Relaxed surfaces of FeB (I41/amd)

Miller indices refer to the conventional cell with roughly a = 2.9 Å, c = 15.2 Å. A slab's termination, or an adsorbate's site, needn't be the most stable one. Unless it was free, the lattice is the bulk crystal's, which may come from another functional.

A (112) slab (24 B and 24 Fe atoms, net moment 50.6 μB), relaxed in r2SCAN:
48
Lattice="4.1284 0 0 0 7.9333 0 0 0 24.841" pbc="T T F"
B 3.583 0.693 7.121
B 2.61 4.659 7.121
Fe 1.569 1.238 7.37
Fe 0.495 5.204 7.37
B 1.556 3.368 7.559
B 0.508 7.335 7.559
Fe 3.587 2.745 7.665
Fe 2.605 6.712 7.665
B 1.521 0.032 9.028
B 0.543 3.999 9.028
Fe 3.615 0.677 9.262
Fe 2.578 4.644 9.262
Fe 1.554 2.203 9.627
Fe 0.511 6.169 9.627
B 3.621 2.803 9.808
B 2.571 6.77 9.808
B 2.586 3.509 11.061
B 3.607 7.475 11.061
Fe 1.542 0.145 11.207
Fe 0.522 4.111 11.207
Fe 3.609 1.668 11.635
Fe 2.584 5.634 11.635
B 1.548 2.263 11.796
B 0.516 6.229 11.796
B 0.516 2.985 13.045
B 1.548 6.952 13.045
Fe 2.584 3.58 13.206
Fe 3.609 7.547 13.206
Fe 1.542 1.137 13.634
Fe 0.522 5.103 13.634
B 3.607 1.739 13.78
B 2.586 5.706 13.78
B 2.571 2.445 15.033
B 3.621 6.412 15.033
Fe 0.511 3.045 15.214
Fe 1.554 7.012 15.214
Fe 3.615 0.604 15.579
Fe 2.578 4.571 15.579
B 1.521 1.249 15.813
B 0.543 5.216 15.813
Fe 2.605 2.503 17.176
Fe 3.587 6.47 17.176
B 0.508 1.88 17.282
B 1.556 5.846 17.282
Fe 1.569 0.043 17.471
Fe 0.495 4.01 17.471
B 3.583 0.588 17.72
B 2.61 4.555 17.72

A (110) slab (20 B and 20 Fe atoms, net moment 42.6 μB), relaxed in r2SCAN:
40
Lattice="4.1284 0 0 -2.0642 7.6601 0 0 0 23.4289" pbc="T T F"
B 1.524 0.568 7.094
B -0.492 3.262 7.094
Fe 3.638 1.175 7.202
Fe 1.523 2.655 7.202
B 2.583 4.378 7.884
B 0.513 7.112 7.884
Fe 0.499 4.931 8.115
Fe -1.531 6.559 8.115
B 3.582 0.457 9.132
B 1.578 3.373 9.132
Fe 1.556 1.133 9.189
Fe -0.524 2.697 9.189
Fe 2.588 4.957 10.135
Fe 0.509 6.533 10.135
B 0.524 4.329 10.18
B -1.556 7.161 10.18
B 1.541 0.512 11.224
Fe 3.612 1.129 11.212
Fe 1.548 2.701 11.212
B -0.509 3.318 11.224
B 2.573 4.342 12.205
Fe 0.516 4.959 12.217
Fe -1.548 6.531 12.217
B 0.523 7.148 12.205
B 3.62 0.499 13.249
B 1.541 3.331 13.249
Fe 1.556 1.127 13.294
Fe -0.523 2.703 13.294
Fe 2.588 4.964 14.239
Fe 0.509 6.527 14.239
B 0.486 4.287 14.297
B -1.518 7.203 14.297
Fe 3.595 1.101 15.314
Fe 1.565 2.729 15.314
B 1.551 0.548 15.545
B -0.519 3.282 15.545
Fe 0.541 5.005 16.227
Fe -1.574 6.485 16.227
B 2.556 4.398 16.334
B 0.541 7.092 16.334

A (001) slab (8 B and 8 Fe atoms, net moment 16 μB), relaxed in r2SCAN:
16
Lattice="2.9192 0 0 0 2.9192 0 0 0 27.8844" pbc="T T F"
Fe 0 2.189 7.25
B 1.46 0.73 7.592
B 1.46 2.189 8.681
Fe 0 0.73 9.35
Fe 1.46 2.189 10.895
B 0 0.73 11.526
B 1.46 0.73 12.528
Fe 0 2.189 13.153
Fe 1.46 0.73 14.732
B 0 2.189 15.356
B 0 0.73 16.358
Fe 1.46 2.189 16.989
Fe 0 0.73 18.534
B 1.46 2.189 19.203
B 0 2.189 20.293
Fe 1.46 0.73 20.634

A (114) slab (24 B and 24 Fe atoms, net moment 50.7 μB), relaxed in r2SCAN:
48
Lattice="4.1284 0 0 2.0642 8.7018 0 0 0 24.5665" pbc="T T F"
B 2.603 4.645 7.16
Fe 3.582 2.737 7.293
B 1.572 3.314 7.478
Fe 4.613 5.117 7.506
B 3.574 8.436 8.028
Fe 2.608 6.503 8.162
B 4.651 7.114 8.206
Fe 3.636 0.254 8.343
Fe 1.56 1.648 8.899
B 4.682 3.57 8.92
B 3.636 2.186 9.316
Fe 2.578 4.132 9.269
B 5.652 7.432 9.757
Fe 4.642 5.531 9.946
Fe 3.613 7.971 10.117
B 2.567 6.071 10.245
B 2.577 2.573 10.688
Fe 3.6 0.659 10.852
Fe 4.653 3.133 11.001
B 1.54 1.201 11.096
B 3.604 6.455 11.623
Fe 2.579 4.53 11.769
Fe 5.665 6.998 11.902
B 4.643 5.074 12.058
B 0.515 1.613 12.509
Fe 3.601 8.39 12.665
Fe 2.579 2.157 12.797
B 3.604 0.232 12.944
B 1.54 5.486 13.47
Fe 4.653 3.554 13.565
Fe 3.6 6.028 13.715
B 2.577 4.114 13.878
B 2.567 0.616 14.322
Fe 5.677 7.418 14.449
Fe 0.513 1.156 14.62
B 3.588 7.956 14.809
Fe 2.578 2.555 15.297
B 3.636 4.501 15.25
B 4.682 3.117 15.647
Fe 1.56 5.039 15.668
Fe 3.636 6.433 16.223
Fe 2.608 0.184 16.405
B 2.587 8.275 16.361
B 5.639 6.953 16.539
Fe 0.485 1.57 17.061
B 1.572 3.373 17.089
Fe 3.582 3.95 17.274
B 2.603 2.042 17.406
